Relaxed structures: Fm-3m Ag(111) on C2/m TaAs2(100)

11 cells of Ag(111) on 3 of TaAs2(100), with [2-31] along [001]; the film is strained by +3.3% and −3.1% in the plane and +0.1% along its normal. The learned potential PET-MAD placed the film on the substrate, for up to three pairs of terminations. DFT then relaxed up to 6 Å on each side of the interface, with the rest of the substrate held and the rest of the film rigid, and the same atoms of each slab alone.

The interface (Ag55As36Ta18), relaxed in r2SCAN+rVV10:
109
Lattice="0 7.7801 0 -10.2184 0 0 0 0 35.84" pbc="T T F"
As -10.214 5.865 6.917
As -6.808 5.865 6.917
As -3.402 5.865 6.917
As -8.511 2.579 7.202
As -5.105 2.579 7.202
As -1.698 2.579 7.202
Ta -8.512 7.695 7.506
Ta -5.106 7.695 7.506
Ta -1.7 7.695 7.506
Ta -10.216 3.839 8.828
Ta -6.81 3.839 8.828
Ta -3.404 3.839 8.828
As -10.215 1.185 9.032
As -6.809 1.185 9.032
As -3.403 1.185 9.032
As -8.512 5.897 9.423
As -5.106 5.897 9.423
As -1.7 5.897 9.423
As -8.512 3.361 10.898
As -5.106 3.361 10.898
As -1.7 3.361 10.898
As -10.215 0.305 11.336
As -6.809 0.305 11.336
As -3.403 0.305 11.336
Ta -10.216 5.419 11.447
Ta -6.81 5.419 11.447
Ta -3.404 5.419 11.447
Ta -8.508 1.526 12.943
Ta -1.7 1.526 12.939
Ta -5.107 1.514 12.953
As -8.516 6.631 13.078
As -5.104 6.615 13.105
As -1.702 6.632 13.079
As -10.207 3.58 13.456
As -6.805 3.574 13.468
As -3.409 3.571 13.463
As -6.818 1.035 15.008
As -3.391 1.042 15.014
As -10.202 1.062 14.993
As -5.12 5.743 15.432
As -1.694 5.747 15.377
As -8.537 5.762 15.373
Ta -8.501 3.114 15.53
Ta -5.112 3.08 15.536
Ta -1.684 3.098 15.505
Ta -6.902 6.938 16.984
Ta -3.351 6.957 16.985
Ta -0.029 6.989 16.962
As -10.202 4.303 17.192
As -3.391 4.257 17.168
As -6.789 4.246 17.275
As -5.133 1.053 17.378
As -8.534 1.161 17.39
As -1.707 1.163 17.408
Ag -5.436 2.75 19.508
Ag -8.22 3.36 19.476
Ag -9.069 6.242 19.485
Ag -1.677 6.879 19.483
Ag -7.255 0.582 19.64
Ag -10.125 1.296 19.557
Ag -0.758 4.126 19.645
Ag -3.572 4.871 19.639
Ag -6.362 5.548 19.588
Ag -4.495 7.603 19.647
Ag -2.7 2.058 19.652
Ag -2.833 0.332 21.924
Ag -5.641 1.093 21.931
Ag -8.455 1.794 21.903
Ag -1.003 2.482 21.93
Ag -3.801 3.193 21.927
Ag -6.578 3.881 21.885
Ag -9.329 4.608 21.906
Ag -1.912 5.314 21.939
Ag -7.488 6.723 21.93
Ag -0.054 7.405 21.887
Ag -4.715 6.01 21.951
Ag -8.647 0.118 24.256
Ag -1.216 0.825 24.256
Ag -4.003 1.532 24.256
Ag -6.789 2.24 24.256
Ag -9.576 2.947 24.256
Ag -2.145 3.654 24.256
Ag -4.931 4.362 24.256
Ag -7.718 5.069 24.256
Ag -0.287 5.776 24.256
Ag -3.074 6.483 24.256
Ag -5.86 7.191 24.256
Ag -7.015 0.594 26.593
Ag -9.802 1.301 26.593
Ag -2.37 2.009 26.593
Ag -5.157 2.716 26.593
Ag -7.944 3.423 26.593
Ag -0.512 4.13 26.593
Ag -3.299 4.838 26.593
Ag -6.086 5.545 26.593
Ag -8.873 6.252 26.593
Ag -1.441 6.96 26.593
Ag -4.228 7.667 26.593
Ag -2.608 0.357 28.951
Ag -5.395 1.065 28.951
Ag -8.182 1.772 28.951
Ag -0.751 2.479 28.951
Ag -3.537 3.187 28.951
Ag -6.324 3.894 28.951
Ag -9.111 4.601 28.951
Ag -1.68 5.308 28.951
Ag -4.466 6.016 28.951
Ag -7.253 6.723 28.951
Ag -10.04 7.43 28.951

The strained slab of Fm-3m Ag(111) alone (Ag55), relaxed in r2SCAN+rVV10:
55
Lattice="0 7.7801 0 -10.2184 0 0 0 0 22.4" pbc="T T F"
Ag -7.255 0.566 6.504
Ag -10.042 1.274 6.505
Ag -2.61 1.981 6.504
Ag -5.396 2.688 6.504
Ag -8.184 3.394 6.505
Ag -0.752 4.102 6.503
Ag -3.539 4.81 6.503
Ag -6.326 5.516 6.504
Ag -9.112 6.224 6.504
Ag -1.68 6.931 6.504
Ag -4.467 7.638 6.504
Ag -2.843 0.33 8.86
Ag -5.63 1.037 8.859
Ag -8.418 1.744 8.861
Ag -0.986 2.453 8.861
Ag -3.772 3.16 8.861
Ag -6.559 3.866 8.861
Ag -9.346 4.574 8.86
Ag -1.915 5.281 8.86
Ag -4.702 5.988 8.861
Ag -7.488 6.696 8.86
Ag -0.056 7.402 8.861
Ag -8.643 0.098 11.201
Ag -1.212 0.805 11.201
Ag -3.998 1.513 11.201
Ag -6.785 2.22 11.201
Ag -9.572 2.927 11.201
Ag -2.141 3.635 11.201
Ag -4.928 4.342 11.201
Ag -7.714 5.049 11.201
Ag -0.283 5.756 11.201
Ag -3.07 6.464 11.201
Ag -5.856 7.171 11.201
Ag -7.011 0.574 13.538
Ag -9.798 1.282 13.538
Ag -2.366 1.989 13.538
Ag -5.153 2.696 13.538
Ag -7.94 3.403 13.538
Ag -0.508 4.111 13.538
Ag -3.295 4.818 13.538
Ag -6.082 5.525 13.538
Ag -8.869 6.232 13.538
Ag -1.437 6.94 13.538
Ag -4.224 7.647 13.538
Ag -2.604 0.338 15.897
Ag -5.391 1.045 15.897
Ag -8.178 1.752 15.897
Ag -0.747 2.459 15.897
Ag -3.533 3.167 15.897
Ag -6.32 3.874 15.897
Ag -9.107 4.581 15.897
Ag -1.676 5.289 15.897
Ag -4.462 5.996 15.897
Ag -7.249 6.703 15.897
Ag -10.036 7.41 15.897
